Relaxed surfaces of SBe (R3m)

Miller indices refer to the conventional cell with roughly a = 10.4 Å, c = 25.2 Å. A slab's termination, or an adsorbate's site, needn't be the most stable one. Unless it was free, the lattice is the bulk crystal's, which may come from another functional.

A (11-20) slab (52 Be and 52 S atoms), relaxed in r2SCAN with the first 35 atoms held:
104
Lattice="10.328 0 0 -0.0901 14.6376 0 0 0 22.2941" pbc="T T F"
Be -0.065 13.142 8.936
Be 5.145 5.823 9.85
Be 5.143 1.217 10.248
Be 1.758 1.293 10.217
Be 1.679 6.11 10.237
S 3.396 9.772 10.242
Be 5.191 10.981 10.248
S 0.008 0.021 10.269
S 3.443 0.002 10.255
S 6.88 0.001 10.265
Be 8.576 1.209 10.266
S -0.019 4.888 10.256
S 3.416 4.889 10.268
S 6.879 4.877 10.263
Be 8.623 6.159 10.308
S 6.802 9.74 10.259
S 10.255 9.752 10.261
Be 8.462 10.909 10.278
Be 1.638 10.968 10.26
S 1.719 2.446 11.986
S 5.15 2.431 11.986
S 8.6 2.445 11.986
Be 3.436 3.642 11.986
Be 6.848 3.638 11.986
Be 0.012 3.684 11.986
S 1.69 7.314 11.986
S 8.536 7.303 11.986
Be 10.178 8.498 11.986
Be 2.999 8.838 11.986
S 1.645 12.197 11.986
S 5.092 12.197 11.986
S 8.523 12.186 11.986
Be 3.384 13.435 11.986
Be 6.799 13.402 11.986
Be 10.232 13.405 11.986
S 6.764 14.521 6.632
S 3.413 4.84 6.702
S 6.868 4.837 6.74
S -0.027 4.858 6.723
S -0.055 9.711 6.727
S 6.827 9.736 6.691
S 3.326 14.504 6.662
S 3.395 9.732 6.761
Be 5.025 0.795 7.104
Be 5.124 5.797 7.112
Be 1.697 5.791 7.17
Be 8.594 5.81 7.213
Be 8.548 10.646 7.181
Be 1.654 10.66 7.194
Be 5.125 10.702 7.203
Be 7.881 1.295 7.315
Be 3.347 3.575 8.395
Be 3.383 13.531 8.388
S 1.688 2.409 8.489
S 5.144 2.404 8.484
Be 0.137 3.708 8.473
Be 6.823 3.688 8.485
S 1.674 7.33 8.524
S 5.132 7.335 8.497
S 8.559 7.347 8.54
Be 3.377 8.538 8.471
Be 6.861 8.639 8.515
Be 10.27 8.556 8.485
S 1.666 12.211 8.529
S 5.089 12.227 8.547
S 8.531 12.228 8.494
Be 6.786 13.428 8.498
S 8.615 2.515 8.588
S 0.004 0.018 13.691
S 3.441 0.025 13.708
S 6.887 0.014 13.705
S -0.011 4.88 13.725
S 3.41 4.875 13.739
S 6.889 4.87 13.727
Be 8.615 6.174 13.708
S 3.382 9.798 13.73
S 10.246 9.777 13.712
Be 1.718 1.236 13.752
Be 5.165 1.22 13.766
Be 8.607 1.223 13.759
Be 1.676 6.123 13.798
S 6.802 9.837 13.76
Be 1.611 11.016 13.786
Be 5.157 11.026 13.803
Be 8.484 10.986 13.811
Be 5.155 5.764 14.281
Be 3.364 8.21 15.013
Be 10.257 8.239 15.04
Be 6.886 8.287 14.95
Be 0 3.339 15.055
Be 3.414 3.294 15.062
Be 6.905 3.303 15.052
Be 3.355 13.138 15.063
Be 6.802 13.12 15.073
Be 10.238 13.136 15.059
S 1.705 2.367 15.53
S 5.162 2.396 15.52
S 8.617 2.372 15.519
S 1.664 7.284 15.519
S 5.13 7.331 15.481
S 8.558 7.275 15.494
S 1.633 12.184 15.514
S 5.063 12.215 15.549
S 8.536 12.211 15.545
